Relaxed structures: RuB

Superlattices of RuB and RuC were built with (0001) interfaces. Each has n planes of B and then n of C, and n was varied. Each stands free: its atoms and lattice relaxed, so the two kinds of layer share one in-plane lattice. The two pure crystals are given unstrained, in the same structure.

RuB (P-6m2), relaxed in AM05 (Quantum ESPRESSO):
{"group": "P-6m2", "cell": {"a": 2.832, "c": 2.834}, "sites": [["B", "1b", 0, 0, 0.5], ["Ru", "1e", "2/3", "1/3", 0]]}

RuB (P-6m2), relaxed in MS-PBEl (VASP):
{"group": "P-6m2", "cell": {"a": 2.849, "c": 2.852}, "sites": [["B", "1b", 0, 0, 0.5], ["Ru", "1e", "2/3", "1/3", 0]]}

Ru2BC (P-6m2), 1 + 1 superlattice, relaxed in PBEsol (VASP):
{"group": "P-6m2", "cell": {"a": 2.87, "c": 5.471}, "sites": [["B", "1b", 0, 0, 0.5], ["C", "1a", 0, 0, 0], ["Ru", "2i", "2/3", "1/3", 0.2437]]}

Ru2BC (P-6m2), 1 + 1 superlattice, relaxed in AM05 (Quantum ESPRESSO):
{"group": "P-6m2", "cell": {"a": 2.863, "c": 5.461}, "sites": [["B", "1b", 0, 0, 0.5], ["C", "1a", 0, 0, 0], ["Ru", "2i", "2/3", "1/3", 0.2438]]}

Ru2BC (P-6m2), 1 + 1 superlattice, relaxed in MS-PBEl (VASP):
{"group": "P-6m2", "cell": {"a": 2.883, "c": 5.496}, "sites": [["B", "1b", 0, 0, 0.5], ["C", "1a", 0, 0, 0], ["Ru", "2i", "2/3", "1/3", 0.2439]]}

Ru2BC (P-6m2), 2 + 2 superlattice, relaxed in r2SCAN (VASP):
{"group": "P-6m2", "cell": {"a": 2.893, "c": 10.972}, "sites": [["B", "2g", 0, 0, 0.3748], ["C", "2g", 0, 0, 0.1245], ["Ru", "1e", "2/3", "1/3", 0], ["Ru", "1f", "2/3", "1/3", 0.5], ["Ru", "2i", "2/3", "1/3", 0.244]]}

Ru2BC (P-6m2), 2 + 2 superlattice, relaxed in PBEsol (VASP):
{"group": "P-6m2", "cell": {"a": 2.873, "c": 10.929}, "sites": [["B", "2g", 0, 0, 0.3745], ["C", "2g", 0, 0, 0.1242], ["Ru", "1e", "2/3", "1/3", 0], ["Ru", "1f", "2/3", "1/3", 0.5], ["Ru", "2i", "2/3", "1/3", 0.2436]]}

Ru2BC (P-6m2), 2 + 2 superlattice, relaxed in MS-PBEl (VASP):
{"group": "P-6m2", "cell": {"a": 2.886, "c": 10.978}, "sites": [["B", "2g", 0, 0, 0.3747], ["C", "2g", 0, 0, 0.1244], ["Ru", "1e", "2/3", "1/3", 0], ["Ru", "1f", "2/3", "1/3", 0.5], ["Ru", "2i", "2/3", "1/3", 0.2438]]}

Ru2BC (P-6m2), 3 + 3 superlattice, relaxed in r2SCAN (VASP):
{"group": "P-6m2", "cell": {"a": 2.895, "c": 16.459}, "sites": [["B", "1b", 0, 0, 0.5], ["B", "2g", 0, 0, 0.3316], ["C", "1a", 0, 0, 0], ["C", "2g", 0, 0, 0.1652], ["Ru", "2i", "2/3", "1/3", 0.081], ["Ru", "2i", "2/3", "1/3", 0.2437], ["Ru", "2i", "2/3", "1/3", 0.4145]]}

Ru2BC (P-6m2), 3 + 3 superlattice, relaxed in PBEsol (VASP):
{"group": "P-6m2", "cell": {"a": 2.874, "c": 16.4}, "sites": [["B", "1b", 0, 0, 0.5], ["B", "2g", 0, 0, 0.3312], ["C", "1a", 0, 0, 0], ["C", "2g", 0, 0, 0.1648], ["Ru", "2i", "2/3", "1/3", 0.0811], ["Ru", "2i", "2/3", "1/3", 0.2433], ["Ru", "2i", "2/3", "1/3", 0.4144]]}

Ru2BC (P-6m2), 3 + 3 superlattice, relaxed in MS-PBEl (VASP):
{"group": "P-6m2", "cell": {"a": 2.887, "c": 16.471}, "sites": [["B", "1b", 0, 0, 0.5], ["B", "2g", 0, 0, 0.3313], ["C", "1a", 0, 0, 0], ["C", "2g", 0, 0, 0.165], ["Ru", "2i", "2/3", "1/3", 0.081], ["Ru", "2i", "2/3", "1/3", 0.2434], ["Ru", "2i", "2/3", "1/3", 0.4144]]}

Ru2BC (P-6m2), 4 + 4 superlattice, relaxed in r2SCAN (VASP):
{"group": "P-6m2", "cell": {"a": 2.891, "c": 21.997}, "sites": [["B", "2g", 0, 0, 0.3096], ["B", "2g", 0, 0, 0.4359], ["C", "2g", 0, 0, 0.0616], ["C", "2g", 0, 0, 0.1851], ["Ru", "1e", "2/3", "1/3", 0], ["Ru", "1f", "2/3", "1/3", 0.5], ["Ru", "2i", "2/3", "1/3", 0.1218], ["Ru", "2i", "2/3", "1/3", 0.2437], ["Ru", "2i", "2/3", "1/3", 0.3718]]}

Ru2BC (P-6m2), 4 + 4 superlattice, relaxed in PBEsol (VASP):
{"group": "P-6m2", "cell": {"a": 2.87, "c": 21.92}, "sites": [["B", "2g", 0, 0, 0.3092], ["B", "2g", 0, 0, 0.4358], ["C", "2g", 0, 0, 0.0614], ["C", "2g", 0, 0, 0.1847], ["Ru", "1e", "2/3", "1/3", 0], ["Ru", "1f", "2/3", "1/3", 0.5], ["Ru", "2i", "2/3", "1/3", 0.1218], ["Ru", "2i", "2/3", "1/3", 0.2434], ["Ru", "2i", "2/3", "1/3", 0.3716]]}

Ru2BC (P-6m2), 4 + 4 superlattice, relaxed in MS-PBEl (VASP):
{"group": "P-6m2", "cell": {"a": 2.883, "c": 22.021}, "sites": [["B", "2g", 0, 0, 0.3095], ["B", "2g", 0, 0, 0.4359], ["C", "2g", 0, 0, 0.0615], ["C", "2g", 0, 0, 0.185], ["Ru", "1e", "2/3", "1/3", 0], ["Ru", "1f", "2/3", "1/3", 0.5], ["Ru", "2i", "2/3", "1/3", 0.1218], ["Ru", "2i", "2/3", "1/3", 0.2436], ["Ru", "2i", "2/3", "1/3", 0.3717]]}

RuC (P-6m2), unstable to distortion according to a learned potential, relaxed in r2SCAN (VASP):
{"group": "P-6m2", "cell": {"a": 2.919, "c": 2.666}, "sites": [["C", "1b", 0, 0, 0.5], ["Ru", "1e", "2/3", "1/3", 0]]}

RuC (P-6m2), unstable to distortion according to a learned potential, relaxed in PBEsol (VASP):
{"group": "P-6m2", "cell": {"a": 2.898, "c": 2.652}, "sites": [["C", "1b", 0, 0, 0.5], ["Ru", "1e", "2/3", "1/3", 0]]}

RuC (P-6m2), unstable to distortion according to a learned potential, relaxed in AM05 (Quantum ESPRESSO):
{"group": "P-6m2", "cell": {"a": 2.891, "c": 2.649}, "sites": [["C", "1b", 0, 0, 0.5], ["Ru", "1e", "2/3", "1/3", 0]]}

RuC (P-6m2), unstable to distortion according to a learned potential, relaxed in MS-PBEl (VASP):
{"group": "P-6m2", "cell": {"a": 2.913, "c": 2.666}, "sites": [["C", "1b", 0, 0, 0.5], ["Ru", "1e", "2/3", "1/3", 0]]}
